Relaxed structures: P4/mmm TiAl(101) on F-43m ZnSe(110)

8 cells of TiAl(101) on 5 of ZnSe(110), with [010] along [001]; the film is strained by +1.1% and +0.6% in the plane and −0.2% along its normal. The learned potential PET-MAD placed the film on the substrate, for up to three pairs of terminations. DFT then relaxed up to 6 Å on each side of the interface, with the rest of the substrate held and the rest of the film rigid, and the same atoms of each slab alone.

The interface (40 Al, 50 Se, 40 Ti and 50 Zn atoms), relaxed in r2SCAN+rVV10:
180
Lattice="0 5.6447 0 -19.9571 0 0 0 0 43.2" pbc="T T F"
Se -15.969 4.357 6.785
Se -11.977 4.357 6.785
Se -7.986 4.357 6.785
Se -3.995 4.357 6.785
Se -0.003 4.357 6.785
Zn -17.966 3.236 7.417
Zn -13.975 3.236 7.417
Zn -9.983 3.236 7.417
Zn -5.992 3.236 7.417
Zn -2 3.236 7.417
Zn -15.965 5.633 8.854
Zn -11.973 5.633 8.854
Zn -7.982 5.633 8.854
Zn -3.991 5.633 8.854
Zn 0.001 5.633 8.854
Se -17.962 1.408 8.955
Se -13.971 1.408 8.955
Se -9.979 1.408 8.955
Se -5.988 1.408 8.955
Se -1.996 1.408 8.955
Se -15.965 4.252 10.91
Se -11.974 4.252 10.91
Se -7.982 4.252 10.91
Se -3.991 4.252 10.91
Se 0 4.252 10.91
Zn -17.96 2.833 10.953
Zn -13.969 2.833 10.953
Zn -9.977 2.833 10.953
Zn -5.986 2.833 10.953
Zn -1.994 2.833 10.953
Zn -15.966 0 12.923
Zn -11.974 0 12.923
Zn -7.983 0 12.923
Zn -3.991 0 12.923
Zn 0 0 12.923
Se -17.961 1.411 12.923
Se -13.97 1.411 12.923
Se -9.979 1.411 12.923
Se -5.987 1.411 12.923
Se -1.996 1.411 12.923
Zn -17.961 2.822 14.919
Zn -13.97 2.822 14.919
Zn -9.979 2.822 14.919
Zn -5.987 2.822 14.919
Zn -1.996 2.822 14.919
Se -15.966 4.234 14.919
Se -11.974 4.234 14.919
Se -7.983 4.234 14.919
Se -3.991 4.234 14.919
Se 0 4.234 14.919
Zn -15.966 0 16.914
Zn -11.974 0 16.914
Zn -7.983 0 16.914
Zn -3.991 0 16.914
Zn 0 0 16.914
Se -17.961 1.411 16.914
Se -13.97 1.411 16.914
Se -9.979 1.411 16.914
Se -5.987 1.411 16.914
Se -1.996 1.411 16.914
Zn -17.961 2.822 18.91
Zn -13.97 2.822 18.91
Zn -9.979 2.822 18.91
Zn -5.987 2.822 18.91
Zn -1.996 2.822 18.91
Se -15.966 4.234 18.91
Se -11.974 4.234 18.91
Se -7.983 4.234 18.91
Se -3.991 4.234 18.91
Se 0 4.234 18.91
Zn -3.996 0.061 20.85
Zn -7.981 0.006 20.912
Zn -0.006 0.019 20.876
Zn -16 0.052 20.855
Se -17.976 1.435 20.929
Se -13.973 1.392 20.885
Se -9.989 1.41 20.943
Se -1.989 1.405 20.861
Zn -11.976 5.643 20.91
Se -6.007 1.435 20.958
Se -3.939 4.217 22.746
Zn -14.044 2.867 22.788
Se -0.014 4.197 22.796
Se -16.029 4.31 22.838
Zn -17.972 2.844 22.927
Zn -9.979 2.835 22.927
Zn -1.99 2.755 22.894
Se -12.007 4.235 22.914
Se -7.965 4.235 22.909
Zn -5.927 2.845 22.978
Se -1.907 1.219 24.78
Se -14.656 1.937 25.019
Zn -3.772 5.004 24.996
Zn -0.068 5.074 25.032
Zn -12.806 4.929 25.091
Zn -15.391 4.951 25.07
Zn -8.634 4.954 25.124
Se -9.916 1.934 25.234
Se -18.321 1.997 25.258
Se -5.275 2.039 25.254
Ti -14.109 0.528 27.099
Ti -14.144 3.422 27.077
Ti -19.125 0.6 27.225
Ti -4.189 0.622 27.177
Al -16.648 2.021 27.183
Al -11.697 1.989 27.175
Al -6.773 2.014 27.214
Al -1.763 2.062 27.163
Ti -19.154 3.483 27.187
Ti -4.256 3.509 27.195
Al -16.707 4.83 27.246
Al -1.737 4.782 27.191
Al -6.732 4.854 27.164
Ti -9.148 0.566 27.29
Ti -9.161 3.433 27.25
Al -11.601 4.806 27.267
Ti -15.814 0.603 29.434
Ti -5.828 0.601 29.447
Ti -0.869 0.592 29.416
Al -13.31 2.004 29.436
Ti -15.803 3.424 29.435
Al -13.294 4.818 29.433
Ti -10.809 0.594 29.493
Al -18.293 2.02 29.459
Al -8.312 2.008 29.512
Al -3.335 2.03 29.452
Ti -10.791 3.402 29.494
Ti -5.836 3.419 29.462
Ti -0.83 3.425 29.472
Al -18.286 4.837 29.492
Al -8.297 4.826 29.501
Al -3.328 4.833 29.471
Ti -17.374 0.597 31.767
Ti -12.385 0.597 31.767
Ti -7.396 0.597 31.767
Ti -2.406 0.597 31.767
Al -19.869 2.009 31.767
Al -14.88 2.009 31.767
Al -9.89 2.009 31.767
Al -4.901 2.009 31.767
Ti -17.374 3.42 31.767
Ti -12.385 3.42 31.767
Ti -7.396 3.42 31.767
Ti -2.406 3.42 31.767
Al -19.869 4.831 31.767
Al -14.88 4.831 31.767
Al -9.89 4.831 31.767
Al -4.901 4.831 31.767
Ti -18.976 0.595 34.048
Ti -13.987 0.595 34.048
Ti -8.998 0.595 34.048
Ti -4.008 0.595 34.048
Ti -18.976 3.418 34.048
Ti -13.987 3.418 34.048
Ti -8.998 3.418 34.048
Ti -4.008 3.418 34.048
Al -16.481 2.009 34.073
Al -11.492 2.009 34.073
Al -6.502 2.009 34.073
Al -1.513 2.009 34.073
Al -16.481 4.831 34.073
Al -11.492 4.831 34.073
Al -6.502 4.831 34.073
Al -1.513 4.831 34.073
Ti -15.594 0.595 36.317
Ti -10.605 0.595 36.317
Ti -5.616 0.595 36.317
Ti -0.626 0.595 36.317
Ti -15.594 3.417 36.317
Ti -10.605 3.417 36.317
Ti -5.616 3.417 36.317
Ti -0.626 3.417 36.317
Al -18.068 2.004 36.436
Al -13.079 2.004 36.436
Al -8.089 2.004 36.436
Al -3.1 2.004 36.436
Al -18.068 4.826 36.436
Al -13.079 4.826 36.436
Al -8.089 4.826 36.436
Al -3.1 4.826 36.436

The strained slab of P4/mmm TiAl(101) alone (40 Al and 40 Ti atoms), relaxed in r2SCAN+rVV10:
80
Lattice="0 5.6447 0 -19.9571 0 0 0 0 22.4" pbc="T T F"
Al -16.757 2.027 6.554
Al -11.768 2.027 6.553
Al -6.779 2.027 6.553
Al -1.789 2.027 6.553
Al -16.757 4.849 6.553
Al -11.768 4.849 6.553
Al -6.779 4.849 6.553
Al -1.789 4.849 6.553
Ti -19.235 0.616 6.668
Ti -14.246 0.615 6.668
Ti -9.256 0.616 6.668
Ti -4.267 0.616 6.668
Ti -19.235 3.438 6.668
Ti -14.246 3.439 6.668
Ti -9.256 3.438 6.668
Ti -4.267 3.438 6.668
Ti -15.829 0.617 8.904
Ti -10.84 0.617 8.904
Ti -5.85 0.617 8.904
Ti -0.861 0.617 8.904
Al -18.315 2.028 8.892
Al -13.326 2.028 8.892
Al -8.337 2.028 8.892
Al -3.347 2.028 8.892
Ti -15.829 3.439 8.904
Ti -10.84 3.439 8.904
Ti -5.85 3.439 8.904
Ti -0.861 3.439 8.904
Al -18.315 4.85 8.892
Al -8.337 4.85 8.892
Al -3.347 4.85 8.892
Al -13.326 4.85 8.892
Ti -17.41 0.617 11.198
Ti -12.42 0.617 11.198
Ti -7.431 0.617 11.198
Ti -2.442 0.617 11.198
Al -19.904 2.028 11.198
Al -14.915 2.028 11.198
Al -9.926 2.028 11.198
Al -4.936 2.028 11.198
Ti -17.41 3.439 11.198
Ti -12.42 3.439 11.198
Ti -7.431 3.439 11.198
Ti -2.442 3.439 11.198
Al -19.904 4.851 11.198
Al -14.915 4.851 11.198
Al -9.926 4.851 11.198
Al -4.936 4.851 11.198
Ti -19.012 0.615 13.479
Ti -14.022 0.615 13.479
Ti -9.033 0.615 13.479
Ti -4.044 0.615 13.479
Al -16.516 2.029 13.504
Al -11.527 2.029 13.504
Al -6.538 2.029 13.504
Al -1.548 2.029 13.504
Ti -19.012 3.438 13.479
Ti -14.022 3.438 13.479
Ti -9.033 3.438 13.479
Ti -4.044 3.438 13.479
Al -16.516 4.851 13.504
Al -11.527 4.851 13.504
Al -6.538 4.851 13.504
Al -1.548 4.851 13.504
Ti -15.63 0.615 15.748
Ti -10.64 0.615 15.748
Ti -5.651 0.615 15.748
Ti -0.662 0.615 15.748
Ti -15.63 3.437 15.748
Ti -10.64 3.437 15.748
Ti -5.651 3.437 15.748
Ti -0.662 3.437 15.748
Al -18.103 2.024 15.867
Al -13.114 2.024 15.867
Al -8.125 2.024 15.867
Al -3.135 2.024 15.867
Al -18.103 4.846 15.867
Al -13.114 4.846 15.867
Al -8.125 4.846 15.867
Al -3.135 4.846 15.867
